Relaxed structures: GaAs0.6875P0.3125/In0.4375Ga0.5625As0.0625P0.9375 on GaAs(001)

Each layer is strained to the substrate's lattice, and an alloy is one quasirandom cell.

A superlattice of the two layers (As20Ga36In12P28), relaxed in r2SCAN:
96
Lattice="7.9917 0 0 0 7.9917 0 0 0 33.4776" pbc="T T T"
Ga 7.936 0.021 0.743
Ga 4.018 4.007 0.702
Ga 7.974 3.963 0.743
Ga 4.054 7.98 0.701
P 5.986 0.008 2.095
As 2.009 4.005 2.091
As 5.986 3.987 2.129
As 2.007 7.981 2.081
Ga 5.997 6.046 3.446
Ga 5.983 1.945 3.469
Ga 2.008 2 3.483
Ga 1.995 5.99 3.493
As 4.003 1.995 4.887
As 7.984 1.996 4.871
As 4.011 5.993 4.859
As 7.977 5.996 4.877
Ga 0 0.002 6.268
Ga 4.047 4.008 6.28
Ga 7.939 3.995 6.289
Ga 3.996 7.977 6.255
As 2.005 4.006 7.647
P 5.985 4.005 7.649
As 2.006 7.981 7.648
As 5.986 7.984 7.646
Ga 2.048 1.991 9.024
Ga 5.947 2.039 8.98
Ga 5.99 5.954 9.019
Ga 2.001 6.001 9.065
As 7.979 1.99 10.342
P 7.977 6.003 10.346
P 4.012 1.993 10.35
P 4.009 6.001 10.354
Ga 3.995 3.997 11.632
Ga 4.047 0.001 11.69
Ga 0 4.042 11.656
Ga 7.939 7.949 11.717
As 2.001 3.998 13.031
As 5.989 4.005 13.02
As 2 0.002 13.074
P 5.989 7.984 13.076
Ga 6.001 1.984 14.389
Ga 2.003 5.973 14.446
Ga 5.984 6.012 14.407
Ga 1.986 2.024 14.463
As 4.023 2.073 15.804
As 7.958 2.074 15.844
As 4.005 5.931 15.814
As 7.978 5.923 15.811
In 4.014 0.008 17.348
Ga 4.018 4.003 17.278
Ga 7.956 4.018 17.321
In 7.965 7.977 17.373
P 2.018 3.989 18.565
P 5.957 4.073 18.671
P 2.004 0.024 18.819
P 5.977 7.911 18.903
In 2.029 2.08 20.235
In 5.968 2.059 20.238
In 2.072 5.931 20.184
Ga 5.925 5.935 20.16
As 7.886 5.877 21.573
P 0.003 2.111 21.714
P 4.112 5.97 21.682
P 3.999 2.001 21.811
Ga 4.033 4.02 23.047
Ga 7.957 3.995 23.075
Ga 4.041 7.948 23.066
In 7.966 7.987 23.069
P 2.004 4.093 24.294
P 5.988 3.992 24.403
P 2.105 7.883 24.427
P 5.903 0.004 24.536
Ga 2.018 5.935 25.748
In 2.02 2.043 25.774
Ga 5.97 2.053 25.78
Ga 5.977 5.941 25.76
P 0.001 5.9 27.036
P 3.997 5.877 27.075
P 4.106 2.113 27.191
P 7.881 2.093 27.154
Ga 4.025 4.031 28.538
Ga 7.955 4.039 28.502
In 4.035 7.959 28.507
In 7.945 7.952 28.514
P 1.991 3.996 29.782
P 1.998 0.016 29.942
P 5.993 4.108 29.896
P 5.984 7.883 30.076
In 1.993 2.043 31.399
In 5.996 2.044 31.387
In 2.038 5.964 31.366
Ga 5.953 5.951 31.393
P 4.089 5.977 32.845
As 7.902 5.976 32.848
P 4.003 2.011 32.917
P 7.983 2.005 32.926
